Relaxed crystal structures

Sc2Co3Ir (P63/mmc), relaxed in r2SCAN:
{"group": "P6_3/mmc", "cell": {"a": 4.823, "c": 8.557}, "sites": [["Sc", "4f", "1/3", "2/3", 0.0707], ["Co", "6h", 0.8291, 0.6582, 0.25], ["Ir", "2a", 0, 0, 0]]}

Sc16Co24Ir7As (C2/m), relaxed in r2SCAN:
{"group": "C2/m", "cell": {"a": 16.732, "b": 9.657, "c": 11.962, "beta": 134.36}, "sites": [["Sc", "4i", 0.0501, 0, 0.4326], ["Sc", "4i", 0.1295, 0, 0.9256], ["Sc", "4i", 0.3672, 0, 0.0721], ["Sc", "4i", 0.4515, 0, 0.5704], ["Sc", "8j", 0.1202, 0.2472, 0.0717], ["Sc", "8j", 0.2022, 0.2502, 0.5702], ["Co", "4i", 0.2101, 0, 0.2494], ["Co", "4i", 0.2905, 0, 0.7524], ["Co", "8j", 0.0396, 0.2498, 0.7497], ["Co", "8j", 0.081, 0.3715, 0.2477], ["Co", "8j", 0.0821, 0.1276, 0.2497], ["Co", "8j", 0.1675, 0.1219, 0.7499], ["Co", "8j", 0.1677, 0.3782, 0.7498], ["Ir", "2a", 0, 0, 0], ["Ir", "4e", 0.25, 0.25, 0], ["Ir", "4h", 0, 0.2495, 0.5], ["Ir", "4i", 0.2499, 0, 0.5], ["As", "2b", 0, 0.5, 0]]}

LiSc16Co24Ir7 (C2/m), relaxed in r2SCAN:
{"group": "C2/m", "cell": {"a": 16.735, "b": 9.665, "c": 11.951, "beta": 134.43}, "sites": [["Li", "2a", 0, 0, 0], ["Sc", "4i", 0.0474, 0, 0.4292], ["Sc", "4i", 0.1334, 0, 0.9275], ["Sc", "4i", 0.3697, 0, 0.0727], ["Sc", "4i", 0.4517, 0, 0.5697], ["Sc", "8j", 0.1214, 0.2544, 0.0733], ["Sc", "8j", 0.201, 0.2495, 0.5694], ["Co", "4i", 0.2084, 0, 0.2464], ["Co", "4i", 0.2889, 0, 0.7484], ["Co", "8j", 0.0393, 0.2497, 0.7503], ["Co", "8j", 0.0806, 0.1278, 0.2466], ["Co", "8j", 0.0825, 0.3715, 0.2505], ["Co", "8j", 0.1673, 0.1218, 0.7491], ["Co", "8j", 0.1682, 0.3785, 0.7504], ["Ir", "2b", 0, 0.5, 0], ["Ir", "4e", 0.25, 0.25, 0], ["Ir", "4h", 0, 0.251, 0.5], ["Ir", "4i", 0.249, 0, 0.4972]]}

Sc16Co24NiIr7 (C2/m), relaxed in r2SCAN:
{"group": "C2/m", "cell": {"a": 16.706, "b": 9.646, "c": 11.926, "beta": 134.45}, "sites": [["Sc", "4i", 0.0475, 0, 0.4284], ["Sc", "4i", 0.1317, 0, 0.9302], ["Sc", "4i", 0.3689, 0, 0.071], ["Sc", "4i", 0.4513, 0, 0.5694], ["Sc", "8j", 0.1184, 0.25, 0.0702], ["Sc", "8j", 0.2022, 0.2498, 0.5711], ["Co", "4i", 0.2061, 0, 0.243], ["Co", "4i", 0.2892, 0, 0.7489], ["Co", "8j", 0.0393, 0.2499, 0.7502], ["Co", "8j", 0.0793, 0.127, 0.2433], ["Co", "8j", 0.0827, 0.3716, 0.2509], ["Co", "8j", 0.1678, 0.1217, 0.7501], ["Co", "8j", 0.1682, 0.3785, 0.7505], ["Ni", "2a", 0, 0, 0], ["Ir", "2b", 0, 0.5, 0], ["Ir", "4e", 0.25, 0.25, 0], ["Ir", "4h", 0, 0.2504, 0.5], ["Ir", "4i", 0.2482, 0, 0.496]]}

Sc16Co24Ir7Pd (C2/m), relaxed in r2SCAN:
{"group": "C2/m", "cell": {"a": 16.725, "b": 9.658, "c": 11.97, "beta": 134.32}, "sites": [["Sc", "4i", 0.0478, 0, 0.4293], ["Sc", "4i", 0.1308, 0, 0.9283], ["Sc", "4i", 0.3681, 0, 0.0725], ["Sc", "4i", 0.4523, 0, 0.5704], ["Sc", "8j", 0.1204, 0.2478, 0.0727], ["Sc", "8j", 0.2014, 0.2503, 0.57], ["Co", "4i", 0.2107, 0, 0.2505], ["Co", "4i", 0.2886, 0, 0.7488], ["Co", "8j", 0.0395, 0.2499, 0.75], ["Co", "8j", 0.0822, 0.1281, 0.25], ["Co", "8j", 0.0827, 0.3713, 0.2513], ["Co", "8j", 0.1677, 0.1217, 0.7501], ["Co", "8j", 0.1675, 0.3782, 0.7495], ["Ir", "2a", 0, 0, 0], ["Ir", "4e", 0.25, 0.25, 0], ["Ir", "4h", 0, 0.2496, 0.5], ["Ir", "4i", 0.25, 0, 0.5002], ["Pd", "2b", 0, 0.5, 0]]}

Sc16Co24Ir7Ag (C2/m), relaxed in r2SCAN:
{"group": "C2/m", "cell": {"a": 16.752, "b": 9.676, "c": 11.984, "beta": 134.34}, "sites": [["Sc", "4i", 0.1178, 0, 0.57], ["Sc", "4i", 0.2035, 0, 0.0737], ["Sc", "4i", 0.2928, 0, 0.9262], ["Sc", "4i", 0.3818, 0, 0.4298], ["Sc", "8j", 0.0481, 0.2446, 0.926], ["Sc", "8j", 0.1316, 0.2494, 0.4307], ["Co", "4i", 0.0401, 0, 0.2511], ["Co", "4i", 0.4604, 0, 0.7478], ["Co", "8j", 0.0818, 0.1218, 0.7489], ["Co", "8j", 0.0824, 0.3781, 0.7499], ["Co", "8j", 0.1679, 0.1279, 0.2503], ["Co", "8j", 0.1693, 0.3704, 0.2523], ["Co", "8j", 0.2103, 0.2502, 0.7497], ["Ir", "2a", 0, 0, 0], ["Ir", "4e", 0.25, 0.25, 0], ["Ir", "4h", 0, 0.2506, 0.5], ["Ir", "4i", 0.2503, 0, 0.5002], ["Ag", "2b", 0, 0.5, 0]]}

Sc16MgCo24Ir7 (C2/m), relaxed in r2SCAN:
{"group": "C2/m", "cell": {"a": 16.78, "b": 9.69, "c": 11.978, "beta": 134.44}, "sites": [["Sc", "4i", 0.048, 0, 0.4302], ["Sc", "4i", 0.1352, 0, 0.9262], ["Sc", "4i", 0.3707, 0, 0.0749], ["Sc", "4i", 0.4514, 0, 0.5692], ["Sc", "8j", 0.1232, 0.258, 0.0742], ["Sc", "8j", 0.2006, 0.2495, 0.5684], ["Mg", "2a", 0, 0, 0], ["Co", "4i", 0.2112, 0, 0.2496], ["Co", "4i", 0.2886, 0, 0.7481], ["Co", "8j", 0.0394, 0.2499, 0.7498], ["Co", "8j", 0.0816, 0.1296, 0.2498], ["Co", "8j", 0.0825, 0.3718, 0.2504], ["Co", "8j", 0.1669, 0.1218, 0.7482], ["Co", "8j", 0.1677, 0.3782, 0.7499], ["Ir", "2b", 0, 0.5, 0], ["Ir", "4e", 0.25, 0.25, 0], ["Ir", "4h", 0, 0.251, 0.5], ["Ir", "4i", 0.2498, 0, 0.4989]]}

Sc16HfCo24Ir7 (C2/m), relaxed in r2SCAN:
{"group": "C2/m", "cell": {"a": 16.828, "b": 9.717, "c": 11.979, "beta": 134.58}, "sites": [["Sc", "4i", 0.048, 0, 0.4306], ["Sc", "4i", 0.1381, 0, 0.928], ["Sc", "4i", 0.3711, 0, 0.0753], ["Sc", "4i", 0.4512, 0, 0.5691], ["Sc", "8j", 0.1239, 0.261, 0.0738], ["Sc", "8j", 0.1989, 0.2491, 0.5651], ["Hf", "2a", 0, 0, 0], ["Co", "4i", 0.2127, 0, 0.2513], ["Co", "4i", 0.288, 0, 0.7473], ["Co", "8j", 0.0399, 0.2495, 0.7503], ["Co", "8j", 0.0821, 0.1307, 0.2512], ["Co", "8j", 0.0828, 0.3718, 0.2502], ["Co", "8j", 0.1666, 0.1217, 0.7476], ["Co", "8j", 0.1678, 0.3777, 0.7497], ["Ir", "2b", 0, 0.5, 0], ["Ir", "4e", 0.25, 0.25, 0], ["Ir", "4h", 0, 0.2506, 0.5], ["Ir", "4i", 0.2499, 0, 0.4996]]}
